Relaxed structures from a DFT study of Cl substituting for Si at the coincidence interface of Si-terminated CoSi2(111) with bcc Ta(110)

They can include metastable forms and reference structures, such as a clean host or a free molecule. Learned potentials proposed many of the starting structures, and made any amorphous part.

A periodic cell (ClCo40Si79Ta64), relaxed in r2SCAN with the first 46 atoms held:
184
Lattice="-7.5171 6.51 0 -11.2757 -6.51 0 -0.9638 0.3663 21.6601" pbc="T T T"
Co -14.222 -3.535 0.444
Co -8.584 -0.28 0.444
Si -12.315 -4.67 0.644
Si -6.677 -1.415 0.644
Si -8.768 -4.629 0.677
Si -3.13 -1.374 0.677
Si -12.531 1.862 0.696
Si -6.893 5.117 0.696
Si -10.67 -1.389 0.8
Si -14.338 -1.29 0.833
Si -5.032 1.866 0.8
Si -8.7 1.965 0.833
Ta -9.664 -2.753 18.799
Ta -4.026 0.502 18.799
Ta -12.078 1.443 18.819
Ta -6.44 4.698 18.819
Ta -12.563 -4.245 18.931
Ta -6.924 -0.99 18.931
Ta -17.401 0.978 18.903
Ta -14.606 2.638 18.903
Ta -11.763 4.233 18.903
Ta -8.968 5.893 18.903
Ta -15.198 -3.142 18.991
Ta -12.2 -1.425 18.959
Ta -14.822 -0.315 18.952
Ta -9.559 0.113 18.991
Ta -6.562 1.83 18.959
Ta -9.183 2.94 18.952
Si -11.538 -5.493 20.914
Si -13.61 -2.161 20.919
Si -5.9 -2.238 20.914
Si -7.972 1.094 20.919
Si -15.421 1.192 20.938
Si -9.783 4.447 20.938
Si -9.727 -1.806 21.067
Si -11.273 0.977 21.098
Si -4.089 1.449 21.067
Si -5.635 4.232 21.098
Co -11.519 -3.186 21.329
Co -5.881 0.069 21.329
Co -7.893 -3.146 21.434
Co -13.409 0.112 21.387
Co -2.255 0.109 21.434
Co -7.771 3.367 21.387
Co -17.198 -0.037 21.517
Co -11.56 3.218 21.517
Si -10.667 -3.487 2.182
Si -6.947 -3.494 2.169
Si -16.322 -0.256 2.223
Si -12.573 -0.22 2.231
Si -5.038 -0.232 2.182
Si -1.314 -0.237 2.169
Si -10.7 3.003 2.219
Si -6.941 3.029 2.233
Si -14.574 -3.421 2.57
Si -8.953 -0.177 2.567
Co -8.826 -4.576 2.945
Co -12.609 -4.514 2.868
Co -6.978 -1.264 2.86
Co -3.201 -1.319 2.942
Co -12.607 1.946 2.967
Co -6.97 5.195 2.953
Co -14.454 -1.25 3.118
Co -10.785 -1.349 3.068
Co -5.133 1.913 3.055
Co -8.838 2.001 3.098
Si -10.725 -5.654 3.704
Si -5.099 -2.39 3.731
Si -3.19 0.837 3.746
Si -8.824 -2.415 3.759
Si -14.466 0.903 3.834
Si -6.979 0.873 3.84
Si -8.844 4.158 3.807
Si -5.123 4.152 3.837
Si -12.613 -2.385 3.905
Si -10.769 0.895 3.857
Si -12.602 -4.568 5.213
Si -6.964 -1.283 5.219
Si -8.805 -4.581 5.258
Si -3.217 -1.318 5.261
Si -12.622 1.952 5.303
Si -5.118 1.972 5.342
Si -6.98 5.172 5.276
Si -14.472 -1.278 5.403
Si -10.759 -1.282 5.354
Si -8.886 1.98 5.378
Co -10.741 -5.687 5.987
Co -5.126 -2.393 6.032
Co -8.795 -2.343 6.038
Co -3.171 0.887 6.021
Co -7.013 0.861 6.127
Co -8.869 4.142 6.12
Co -5.094 4.149 6.13
Co -14.478 0.896 6.167
Co -10.758 0.875 6.165
Co -12.611 -2.443 6.253
Si -10.629 -3.515 6.547
Si -5.074 -0.217 6.677
Si -1.326 -0.229 6.83
Si -14.557 -3.478 6.935
Si -6.996 -3.442 6.901
Si -16.394 -0.178 6.889
Si -8.892 -0.195 6.92
Si -10.775 3.074 6.876
Si -6.984 3.053 6.886
Si -12.63 -0.203 6.95
Si -3.109 0.849 8.218
Si -10.848 -5.662 8.276
Si -8.9 -2.302 8.304
Si -5.23 -2.327 8.312
Si -10.803 0.911 8.434
Si -7.203 0.942 8.39
Si -14.542 0.976 8.429
Si -8.91 4.185 8.384
Si -5.162 4.191 8.401
Si -12.889 -2.29 8.474
Co -10.982 -3.422 8.675
Co -5.216 -0.075 8.875
Co -7.066 3.106 9.198
Co -10.838 3.169 9.225
Co -16.467 -0.008 9.256
Co -14.62 -3.394 9.427
Co -7.1 -3.393 9.386
Co -12.642 -0.2 9.351
Co -9.006 -0.181 9.421
Co -1.433 -0.213 9.407
Si -9.242 -4.286 9.677
Si -10.801 -1.533 9.713
Si -3.486 -1.164 9.66
Si -12.63 1.983 9.83
Si -8.954 2.102 9.83
Si -6.928 5.219 9.834
Si -12.53 -4.451 9.865
Si -14.636 -1.093 9.863
Si -6.914 -1.115 9.893
Cl -4.642 1.49 10.248
Ta -10.973 -3.451 11.795
Ta -8.332 -1.936 11.822
Ta -18.849 0.24 11.814
Ta -13.24 3.452 11.848
Ta -7.854 3.77 11.811
Ta -13.602 -2.321 11.861
Ta -16.285 -1.047 11.876
Ta -5.339 -0.282 11.876
Ta -13.437 0.538 11.878
Ta -7.994 0.871 11.879
Ta -2.658 1.371 11.863
Ta -10.646 2.198 11.86
Ta -10.863 -0.578 11.976
Ta -15.966 1.74 11.953
Ta -5.385 2.77 12.05
Ta -10.329 4.989 11.997
Ta -12.488 -4.304 14.2
Ta -15.076 -3.08 14.247
Ta -9.679 -2.691 14.216
Ta -12.273 -1.467 14.24
Ta -6.863 -1.079 14.213
Ta -4.037 0.572 14.233
Ta -17.438 0.967 14.214
Ta -12.029 1.371 14.247
Ta -14.607 2.604 14.242
Ta -11.807 4.217 14.241
Ta -6.406 4.628 14.229
Ta -8.959 5.88 14.241
Ta -14.853 -0.254 14.256
Ta -9.433 0.158 14.261
Ta -6.654 1.771 14.274
Ta -9.227 2.998 14.25
Ta -11.116 -3.505 16.528
Ta -8.265 -1.871 16.548
Ta -5.473 -0.252 16.539
Ta -18.832 0.165 16.533
Ta -2.62 1.393 16.547
Ta -16.022 1.793 16.541
Ta -13.201 3.42 16.542
Ta -10.382 5.051 16.548
Ta -13.684 -2.283 16.589
Ta -16.249 -1.052 16.567
Ta -10.864 -0.656 16.566
Ta -13.454 0.551 16.554
Ta -8.044 0.972 16.595
Ta -10.617 2.202 16.565
Ta -5.223 2.604 16.571
Ta -7.816 3.809 16.551

A slab (ClCo40Si79Ta64), relaxed in r2SCAN with the first 46 atoms held:
184
Lattice="-7.5171 6.51 0 -11.2757 -6.51 0 0 0 32.52" pbc="T T F"
Ta -9.664 -2.753 13.342
Ta -4.026 0.502 13.342
Ta -9.884 -5.532 13.446
Ta -7.089 -3.872 13.446
Ta -4.246 -2.277 13.446
Ta -1.451 -0.617 13.446
Ta -12.078 1.443 13.362
Ta -6.44 4.698 13.362
Ta -12.563 -4.245 13.474
Ta -12.2 -1.425 13.501
Ta -6.924 -0.99 13.474
Ta -14.822 -0.315 13.495
Ta -9.559 0.113 13.534
Ta -6.562 1.83 13.501
Ta -9.183 2.94 13.495
Ta -3.922 3.368 13.534
Si -11.538 -5.493 15.456
Si -13.61 -2.161 15.462
Si -5.9 -2.238 15.456
Si -7.972 1.094 15.462
Si -15.421 1.192 15.481
Si -9.783 4.447 15.481
Si -9.727 -1.806 15.61
Si -11.273 0.977 15.641
Si -4.089 1.449 15.61
Si -5.635 4.232 15.641
Co -11.519 -3.186 15.871
Co -13.409 0.112 15.93
Co -5.881 0.069 15.871
Co -7.771 3.367 15.93
Co -7.893 -3.146 15.977
Co -2.255 0.109 15.977
Co -17.198 -0.037 16.06
Co -11.56 3.218 16.06
Co -9.548 0.086 16.647
Co -3.91 3.341 16.647
Si -13.279 -4.304 16.847
Si -7.641 -1.049 16.847
Si -9.732 -4.263 16.88
Si -4.094 -1.008 16.88
Si -13.495 2.228 16.899
Si -7.856 5.483 16.899
Si -11.634 -1.023 17.003
Si -15.302 -0.924 17.036
Si -5.996 2.232 17.003
Si -9.663 2.331 17.036
Cl -3.82 0.193 4.636
Ta -5.538 -0.278 6.444
Ta -2.557 1.442 6.445
Ta -11.31 -6.349 6.522
Ta -8.511 -4.719 6.512
Ta -11.093 -3.477 6.506
Ta -5.689 -3.108 6.518
Ta -13.667 -2.265 6.511
Ta -8.275 -1.859 6.503
Ta -2.841 -1.526 6.459
Ta -16.255 -1.035 6.5
Ta -10.86 -0.654 6.519
Ta -13.441 0.575 6.513
Ta -8.041 0.971 6.507
Ta -10.619 2.178 6.496
Ta -5.227 2.664 6.515
Ta -7.799 3.818 6.484
Ta -4.272 -2.278 8.735
Ta -1.462 -0.653 8.736
Ta -4.046 0.575 8.689
Ta -6.396 4.643 8.748
Ta -9.92 -5.526 8.772
Ta -12.495 -4.298 8.778
Ta -7.097 -3.901 8.767
Ta -15.084 -3.088 8.761
Ta -9.685 -2.674 8.763
Ta -12.268 -1.459 8.787
Ta -6.876 -1.055 8.777
Ta -14.854 -0.242 8.774
Ta -9.446 0.168 8.786
Ta -12.028 1.382 8.766
Ta -6.627 1.795 8.755
Ta -9.207 3.006 8.754
Ta -11.329 -6.347 11.077
Ta -8.501 -4.713 11.088
Ta -11.114 -3.498 11.085
Ta -5.673 -3.08 11.077
Ta -13.692 -2.282 11.132
Ta -8.262 -1.864 11.094
Ta -2.869 -1.455 11.067
Ta -16.256 -1.047 11.104
Ta -10.866 -0.644 11.111
Ta -5.467 -0.238 11.069
Ta -13.451 0.558 11.091
Ta -8.038 0.983 11.132
Ta -2.634 1.384 11.079
Ta -10.607 2.21 11.1
Ta -5.225 2.608 11.095
Ta -7.816 3.815 11.088
Si -11.634 -3.127 18.399
Si -7.906 -3.132 18.382
Si -17.287 0.113 18.429
Si -13.526 0.14 18.443
Si -5.993 0.128 18.391
Si -2.264 0.123 18.376
Si -11.647 3.366 18.427
Si -7.887 3.396 18.441
Si -9.876 0.182 18.776
Si -4.238 3.437 18.775
Co -13.561 -4.179 19.089
Co -9.792 -4.215 19.148
Co -4.151 -0.959 19.135
Co -7.922 -0.921 19.089
Co -13.558 2.312 19.167
Co -7.918 5.569 19.168
Co -11.72 -0.984 19.262
Co -15.415 -0.89 19.299
Co -6.082 2.269 19.259
Co -9.773 2.364 19.303
Si -6.042 -2.025 19.939
Si -11.683 -5.282 19.952
Si -9.785 -2.067 19.981
Si -13.557 -2.041 20.048
Si -11.713 1.247 20.031
Si -4.146 1.186 19.976
Si -15.434 1.27 19.996
Si -9.795 4.528 19.987
Si -6.073 4.503 20.032
Si -7.917 1.213 20.06
Si -13.554 -4.198 21.479
Si -9.807 -4.204 21.492
Si -7.917 -0.947 21.479
Si -4.161 -0.946 21.467
Si -13.566 2.313 21.512
Si -7.919 5.569 21.513
Si -11.694 -0.95 21.571
Si -15.444 -0.935 21.591
Si -9.795 2.305 21.595
Si -6.052 2.301 21.561
Co -6.045 -2.02 22.228
Co -11.697 -5.281 22.255
Co -13.574 -2.051 22.321
Co -9.786 -2.032 22.265
Co -15.446 1.249 22.292
Co -11.691 1.234 22.315
Co -7.916 1.202 22.341
Co -4.149 1.222 22.256
Co -9.801 4.494 22.275
Co -6.051 4.47 22.317
Si -11.675 -3.118 23.061
Si -7.915 -3.099 23.067
Si -17.337 0.15 23.055
Si -13.569 0.141 23.071
Si -9.808 0.131 23.083
Si -6.018 0.133 23.064
Si -2.29 0.142 23.057
Si -11.69 3.416 23.056
Si -7.934 3.391 23.081
Si -4.168 3.374 23.097
Si -6.05 -2.027 24.529
Si -11.715 -5.305 24.581
Si -13.561 -2.039 24.61
Si -9.798 -2.028 24.574
Si -15.437 1.225 24.597
Si -7.888 1.189 24.635
Si -4.163 1.228 24.556
Si -11.688 1.271 24.615
Si -9.802 4.483 24.57
Si -6.045 4.485 24.615
Co -11.665 -3.129 25.345
Co -5.994 0.105 25.346
Co -2.324 0.123 25.329
Co -17.324 0.155 25.34
Co -11.696 3.46 25.337
Co -7.905 -3.104 25.359
Co -13.554 0.132 25.355
Co -9.818 0.147 25.362
Co -7.935 3.386 25.362
Co -4.174 3.384 25.392
Si -13.534 -4.187 25.992
Si -9.792 -4.19 26.002
Si -11.679 -0.961 26.002
Si -15.445 -0.935 26.016
Si -7.961 -0.939 25.998
Si -13.567 2.281 25.983
Si -9.816 2.295 25.974
Si -6.064 2.315 25.994
Si -7.906 5.576 25.972

A slab (ClCo40Si79Ta64), relaxed in r2SCAN with the first 46 atoms held:
184
Lattice="-7.5171 6.51 0 -11.2757 -6.51 0 0 0 32.52" pbc="T T F"
Ta -9.664 -2.753 13.342
Ta -4.026 0.502 13.342
Ta -9.884 -5.532 13.446
Ta -7.089 -3.872 13.446
Ta -4.246 -2.277 13.446
Ta -1.451 -0.617 13.446
Ta -12.078 1.443 13.362
Ta -6.44 4.698 13.362
Ta -12.563 -4.245 13.474
Ta -12.2 -1.425 13.501
Ta -6.924 -0.99 13.474
Ta -14.822 -0.315 13.495
Ta -9.559 0.113 13.534
Ta -6.562 1.83 13.501
Ta -9.183 2.94 13.495
Ta -3.922 3.368 13.534
Si -11.538 -5.493 15.456
Si -13.61 -2.161 15.462
Si -5.9 -2.238 15.456
Si -7.972 1.094 15.462
Si -15.421 1.192 15.481
Si -9.783 4.447 15.481
Si -9.727 -1.806 15.61
Si -11.273 0.977 15.641
Si -4.089 1.449 15.61
Si -5.635 4.232 15.641
Co -11.519 -3.186 15.871
Co -13.409 0.112 15.93
Co -5.881 0.069 15.871
Co -7.771 3.367 15.93
Co -7.893 -3.146 15.977
Co -2.255 0.109 15.977
Co -17.198 -0.037 16.06
Co -11.56 3.218 16.06
Co -9.548 0.086 16.647
Co -3.91 3.341 16.647
Si -13.279 -4.304 16.847
Si -7.641 -1.049 16.847
Si -9.732 -4.263 16.88
Si -4.094 -1.008 16.88
Si -13.495 2.228 16.899
Si -7.856 5.483 16.899
Si -11.634 -1.023 17.003
Si -15.302 -0.924 17.036
Si -5.996 2.232 17.003
Si -9.663 2.331 17.036
Ta -11.328 -6.341 6.5
Ta -8.504 -4.713 6.5
Ta -11.089 -3.485 6.502
Ta -5.69 -3.086 6.5
Ta -13.674 -2.271 6.51
Ta -8.273 -1.862 6.5
Ta -2.866 -1.458 6.5
Ta -16.259 -1.053 6.504
Ta -10.856 -0.642 6.51
Ta -5.451 -0.23 6.502
Ta -13.435 0.574 6.503
Ta -8.036 0.984 6.511
Ta -2.635 1.392 6.5
Ta -10.621 2.201 6.504
Ta -5.218 2.613 6.509
Ta -7.797 3.829 6.503
Ta -9.916 -5.527 8.751
Ta -12.503 -4.304 8.758
Ta -7.096 -3.9 8.752
Ta -15.084 -3.084 8.772
Ta -9.684 -2.675 8.755
Ta -4.278 -2.272 8.751
Ta -12.268 -1.459 8.771
Ta -6.865 -1.049 8.758
Ta -1.458 -0.645 8.753
Ta -14.851 -0.242 8.763
Ta -9.447 0.171 8.772
Ta -4.046 0.58 8.755
Ta -12.029 1.385 8.759
Ta -6.63 1.796 8.771
Ta -9.213 3.013 8.763
Ta -6.391 4.64 8.759
Ta -11.318 -6.34 11.081
Ta -8.505 -4.71 11.08
Ta -11.114 -3.497 11.081
Ta -5.68 -3.085 11.081
Ta -13.685 -2.274 11.135
Ta -8.262 -1.864 11.09
Ta -2.867 -1.456 11.08
Ta -16.25 -1.046 11.1
Ta -10.862 -0.647 11.105
Ta -5.476 -0.242 11.08
Ta -13.451 0.56 11.088
Ta -8.047 0.981 11.135
Ta -2.624 1.391 11.09
Ta -10.612 2.209 11.1
Ta -5.224 2.609 11.105
Ta -7.814 3.815 11.088
Si -11.633 -3.125 18.401
Si -7.908 -3.135 18.384
Si -17.286 0.114 18.429
Si -13.524 0.14 18.441
Si -5.997 0.128 18.393
Si -2.264 0.125 18.377
Si -11.646 3.362 18.43
Si -7.886 3.396 18.441
Si -9.876 0.182 18.778
Si -4.238 3.436 18.775
Co -13.56 -4.177 19.089
Co -4.152 -0.96 19.136
Co -7.925 -0.925 19.087
Co -9.796 -4.216 19.152
Co -13.559 2.309 19.168
Co -7.918 5.571 19.165
Co -11.719 -0.981 19.263
Co -15.414 -0.89 19.294
Co -6.084 2.269 19.256
Co -9.77 2.362 19.304
Si -6.043 -2.028 19.936
Si -11.687 -5.283 19.965
Si -9.788 -2.067 19.986
Si -13.556 -2.038 20.048
Si -4.145 1.185 19.972
Si -15.437 1.268 19.998
Si -11.71 1.25 20.045
Si -9.793 4.527 19.984
Si -6.073 4.504 20.025
Si -7.913 1.208 20.067
Si -13.556 -4.192 21.479
Si -9.822 -4.21 21.501
Si -7.918 -0.956 21.476
Si -4.158 -0.949 21.47
Si -13.567 2.309 21.512
Si -7.921 5.568 21.507
Si -15.442 -0.932 21.586
Si -11.69 -0.933 21.576
Si -9.777 2.295 21.598
Si -6.047 2.298 21.555
Co -6.045 -2.027 22.224
Co -11.716 -5.289 22.273
Co -13.565 -2.038 22.317
Co -9.794 -2.03 22.269
Co -15.451 1.242 22.292
Co -7.898 1.18 22.349
Co -4.146 1.222 22.251
Co -11.684 1.251 22.333
Co -9.796 4.488 22.27
Co -6.051 4.474 22.301
Si -11.68 -3.119 23.07
Si -7.934 -3.11 23.055
Si -17.344 0.149 23.061
Si -13.566 0.149 23.079
Si -9.805 0.135 23.097
Si -6.006 0.123 23.096
Si -2.3 0.131 23.091
Si -11.685 3.423 23.091
Si -7.91 3.372 23.066
Si -4.164 3.396 23.074
Si -6.096 -2.054 24.484
Si -4.161 1.287 24.51
Si -9.729 4.439 24.52
Si -11.767 -5.34 24.606
Si -13.559 -2.02 24.611
Si -9.81 -2.027 24.584
Si -15.448 1.221 24.601
Si -7.832 1.157 24.648
Si -11.675 1.322 24.64
Si -6.039 4.485 24.601
Co -17.351 0.153 25.344
Co -11.684 -3.153 25.352
Co -7.906 -3.1 25.351
Co -5.88 0.04 25.432
Co -2.435 0.043 25.42
Co -13.537 0.161 25.36
Co -9.802 0.163 25.376
Co -7.912 3.359 25.357
Co -4.168 3.39 25.371
Co -11.68 3.591 25.425
Si -13.558 -4.197 26.006
Si -9.784 -4.185 26.002
Si -11.67 -0.971 26
Si -15.443 -0.929 26.02
Si -7.954 -0.949 26.025
Si -13.568 2.308 25.997
Si -9.799 2.31 25.991
Si -6.04 2.313 26.02
Si -7.911 5.543 25.995
Cl -4.157 -0.948 26.788
